Relaxed structures from a DFT study of P on Si's site next to S on O's site in SiO2 (P3221)

They can include metastable forms, forms that only their symmetry keeps from distorting, and reference structures, such as a clean host or a free molecule. Many lattices were held, and may come from another functional. Learned potentials proposed many of the starting structures, and made any amorphous part.

A supercell with the defect (47 O, 1 P, 1 S and 23 Si atoms, charge -1), relaxed in r2SCAN:
72
Lattice="0 -8.5203 -5.416 0 8.5203 -5.416 9.8384 0 -5.416" pbc="T T T"
O 7.246 1.152 -13.448
O 6.258 -1.28 -13.121
Si 9.63 4.28 -12.721
Si 7.029 -0.043 -12.417
O 9.023 -3.195 -11.932
O 8.733 5.381 -11.942
O 8.332 -0.655 -11.668
O 5.834 3.327 -11.657
O 3.255 -0.523 -11.417
O 6.102 0.651 -11.288
Si 3.792 -1.955 -10.894
Si 8.82 -1.983 -10.889
Si 8.708 6.525 -10.803
Si 6.152 2.127 -10.637
O 7.565 -6.063 -10.253
O 2.641 2.539 -10.262
O 5.246 -1.842 -10.226
O 7.613 2.46 -10.038
O 2.803 -2.567 -9.778
O 7.737 -2.437 -9.772
O 7.768 6.051 -9.557
O 5.08 2.043 -9.454
Si 1.341 -2.3 -9.161
Si 6.29 -2.281 -9.082
S 0.106 0.771 -9.062
Si 3.545 2.106 -8.99
Si 6.271 6.234 -8.968
Si 8.362 -6.541 -8.897
Si 8.686 1.973 -8.935
O 0.615 -3.666 -8.73
O 5.664 4.811 -8.482
O 5.853 -3.661 -8.379
O 3.15 0.676 -8.369
O 8.229 0.557 -8.323
O 8.588 -5.132 -8.111
O 3.889 -5.309 -7.999
O 6.298 -1.151 -7.934
O 1.552 -1.403 -7.83
O 8.817 3.074 -7.759
O 3.544 3.258 -7.848
Si 0.027 -4.276 -7.362
Si 4.668 4.289 -7.306
Si 4.917 -4.341 -7.249
Si 2.333 -0.118 -7.222
Si 7.208 -0.032 -7.222
O 6.239 1.137 -6.693
O 3.852 5.55 -6.726
O 1.366 -4.82 -6.616
O 1.321 -7.285 -6.508
O 4.073 -3.25 -6.425
O 1.429 0.859 -6.33
O 3.437 -0.713 -6.191
O 0.66 3.422 -6.25
O 5.581 3.622 -6.153
O 8.055 -0.667 -6.015
P 1.123 -6.013 -5.476
Si 6.135 2.239 -5.515
Si 3.892 -2.025 -5.396
Si 1.243 2.171 -5.433
O 0.404 6.764 -4.942
O 2.656 2.595 -4.783
O 0.377 -1.661 -4.738
O 5.321 -1.696 -4.716
O 5.072 1.703 -4.429
O 2.825 -2.42 -4.238
O 0.268 1.758 -4.221
Si 3.701 2.058 -3.679
Si 1.372 -2.167 -3.57
O 0.831 -3.532 -2.912
O 3.205 0.725 -2.921
O 1.412 -1.051 -2.405
Si 2.294 0.119 -1.728

A supercell with the defect (47 O, 1 P, 1 S and 23 Si atoms, charge -1), relaxed in HSE06:
72
Lattice="0 -8.5203 -5.416 0 8.5203 -5.416 9.8384 0 -5.416" pbc="T T T"
O 7.267 1.156 -13.444
O 6.266 -1.267 -13.138
Si 9.646 4.276 -12.72
Si 7.038 -0.041 -12.424
O 9.028 -3.2 -11.921
O 8.74 5.357 -11.932
O 8.329 -0.666 -11.675
O 5.823 3.32 -11.665
O 3.257 -0.539 -11.422
O 6.113 0.652 -11.297
Si 3.788 -1.965 -10.89
Si 8.811 -1.987 -10.887
Si 8.705 6.511 -10.807
Si 6.141 2.125 -10.644
O 7.57 -6.065 -10.244
O 5.229 -1.84 -10.207
O 2.608 2.551 -10.235
O 7.587 2.47 -10.023
O 2.789 -2.577 -9.79
O 7.72 -2.437 -9.783
O 7.751 6.05 -9.574
O 5.056 2.034 -9.479
Si 1.337 -2.303 -9.161
Si 6.286 -2.274 -9.078
S 0.11 0.753 -9.071
Si 3.534 2.112 -8.989
Si 6.263 6.241 -8.975
Si 8.38 -6.546 -8.901
Si 8.673 1.985 -8.938
O 0.62 -3.664 -8.712
O 5.67 4.82 -8.477
O 5.859 -3.646 -8.362
O 3.143 0.69 -8.36
O 8.229 0.573 -8.318
O 8.62 -5.141 -8.118
O 3.89 -5.287 -8.016
O 6.307 -1.138 -7.942
O 1.559 -1.4 -7.842
O 8.819 3.081 -7.764
O 3.561 3.261 -7.85
Si 0.028 -4.277 -7.354
Si 4.683 4.286 -7.304
Si 4.916 -4.335 -7.249
Si 2.325 -0.114 -7.227
Si 7.217 -0.031 -7.222
O 6.252 1.125 -6.674
O 3.87 5.539 -6.715
O 1.354 -4.831 -6.6
O 1.342 -7.29 -6.498
O 4.074 -3.25 -6.421
O 1.42 0.852 -6.329
O 0.685 3.418 -6.261
O 3.429 -0.716 -6.202
O 5.599 3.611 -6.164
O 8.069 -0.685 -6.035
P 1.111 -6.027 -5.476
Si 6.144 2.235 -5.509
Si 3.881 -2.022 -5.401
Si 1.239 2.164 -5.436
O 0.392 6.751 -4.935
O 2.647 2.571 -4.773
O 0.356 -1.66 -4.725
O 5.302 -1.695 -4.711
O 5.074 1.715 -4.427
O 2.808 -2.413 -4.254
O 0.243 1.769 -4.242
Si 3.706 2.064 -3.675
Si 1.366 -2.157 -3.572
O 0.836 -3.515 -2.901
O 3.231 0.738 -2.898
O 1.424 -1.034 -2.42
Si 2.309 0.119 -1.726

A supercell with the defect (47 O, 1 P, 1 S and 23 Si atoms, charge -1), relaxed in PBEsol:
72
Lattice="0 -8.5203 -5.416 0 8.5203 -5.416 9.8384 0 -5.416" pbc="T T T"
O 7.331 0.998 -13.593
O 6.214 -1.331 -13.084
Si 9.603 4.273 -12.703
Si 7.026 -0.073 -12.449
O 8.704 5.409 -11.959
O 9.011 -3.206 -11.926
O 8.326 -0.656 -11.661
O 5.862 3.414 -11.619
O 3.259 -0.501 -11.417
O 6.092 0.717 -11.385
Si 8.816 -1.991 -10.88
Si 3.785 -1.942 -10.89
Si 8.687 6.537 -10.794
Si 6.162 2.159 -10.648
O 7.627 -6.05 -10.279
O 2.648 2.558 -10.274
O 5.253 -1.798 -10.234
O 7.638 2.459 -10.047
O 2.797 -2.55 -9.757
O 7.74 -2.451 -9.749
O 5.089 2.024 -9.459
O 7.755 6.045 -9.541
Si 1.317 -2.291 -9.152
Si 6.278 -2.281 -9.078
S 0.282 0.876 -9.106
Si 3.541 2.09 -8.997
Si 6.243 6.214 -8.966
Si 8.427 -6.562 -8.927
Si 8.696 1.963 -8.922
O 0.575 -3.671 -8.759
O 5.639 4.775 -8.502
O 5.811 -3.682 -8.421
O 3.167 0.638 -8.383
O 8.23 0.528 -8.336
O 8.541 -5.196 -8.024
O 3.888 -5.376 -7.934
O 6.282 -1.173 -7.896
O 1.504 -1.413 -7.795
O 3.533 3.222 -7.82
O 8.801 3.06 -7.73
Si 0.033 -4.285 -7.359
Si 4.656 4.274 -7.294
Si 4.898 -4.333 -7.244
Si 2.294 -0.102 -7.225
Si 7.198 -0.028 -7.214
O 6.23 1.162 -6.709
O 3.829 5.543 -6.719
O 1.41 -4.799 -6.649
O 1.309 -7.274 -6.539
O 4.03 -3.219 -6.464
O 1.393 0.901 -6.343
O 3.389 -0.681 -6.157
O 0.667 3.481 -6.198
O 5.595 3.648 -6.126
O 8.039 -0.627 -5.972
P 1.111 -5.999 -5.484
Si 6.165 2.254 -5.506
Si 3.862 -2.016 -5.396
Si 1.258 2.203 -5.412
O 0.385 6.808 -4.933
O 2.697 2.615 -4.791
O 5.306 -1.691 -4.723
O 0.381 -1.639 -4.74
O 5.121 1.703 -4.395
O 2.819 -2.455 -4.221
O 0.303 1.764 -4.182
Si 3.719 2.035 -3.672
Si 1.355 -2.19 -3.564
O 0.783 -3.574 -2.95
O 3.188 0.672 -2.973
O 1.389 -1.093 -2.369
Si 2.281 0.111 -1.74

A supercell with the defect (47 O, 1 P, 1 S and 23 Si atoms, charge -1), relaxed in RPBE:
72
Lattice="0 -8.5203 -5.416 0 8.5203 -5.416 9.8384 0 -5.416" pbc="T T T"
O 7.38 0.888 -13.696
O 8.526 3.251 -13.353
O 6.175 -1.35 -13.07
Si 9.589 4.259 -12.681
Si 7.007 -0.078 -12.477
O 8.674 5.406 -11.961
O 8.952 -3.203 -11.936
O 8.287 -0.637 -11.629
O 5.859 3.513 -11.556
O 6.062 0.802 -11.491
O 3.233 -0.504 -11.406
Si 8.789 -1.991 -10.873
Si 3.773 -1.947 -10.881
Si 8.683 6.539 -10.792
Si 6.173 2.197 -10.663
O 7.664 -6.01 -10.276
O 2.695 2.574 -10.29
O 5.249 -1.767 -10.234
O 7.671 2.458 -10.085
O 2.802 -2.572 -9.733
O 7.734 -2.463 -9.719
O 7.756 6.05 -9.527
O 5.127 1.995 -9.45
Si 1.311 -2.297 -9.145
Si 6.259 -2.279 -9.068
S 0.342 0.908 -9.138
Si 3.568 2.073 -9.001
Si 6.231 6.201 -8.964
Si 8.456 -6.582 -8.934
Si 8.705 1.953 -8.931
O 0.541 -3.671 -8.77
O 5.641 4.75 -8.5
O 5.777 -3.695 -8.441
O 8.222 0.508 -8.362
O 3.195 0.608 -8.397
O 3.907 -5.438 -7.877
O 6.256 -1.177 -7.871
O 1.49 -1.416 -7.778
O 3.544 3.191 -7.801
O 8.784 3.046 -7.726
Si 0.007 -4.278 -7.357
Si 4.657 4.265 -7.278
Si 4.875 -4.32 -7.234
Si 2.29 -0.093 -7.227
Si 7.194 -0.025 -7.215
O 6.242 1.186 -6.71
O 3.808 5.531 -6.712
O 1.319 -7.246 -6.582
O 1.408 -4.742 -6.65
O 3.975 -3.187 -6.51
O 1.385 0.939 -6.37
O 0.697 3.528 -6.16
O 3.369 -0.649 -6.12
O 5.61 3.675 -6.095
O 8.047 -0.61 -5.968
P 1.134 -5.977 -5.488
Si 6.192 2.272 -5.492
Si 3.838 -2.012 -5.396
Si 1.279 2.222 -5.4
O 0.39 6.811 -4.94
O 0.373 -1.641 -4.758
O 2.729 2.619 -4.775
O 5.298 -1.709 -4.734
O 5.157 1.695 -4.377
O 2.806 -2.481 -4.214
O 0.329 1.754 -4.168
Si 3.743 2.005 -3.657
Si 1.332 -2.207 -3.568
O 0.739 -3.6 -2.974
O 3.205 0.618 -2.996
O 1.357 -1.107 -2.366
Si 2.271 0.1 -1.753
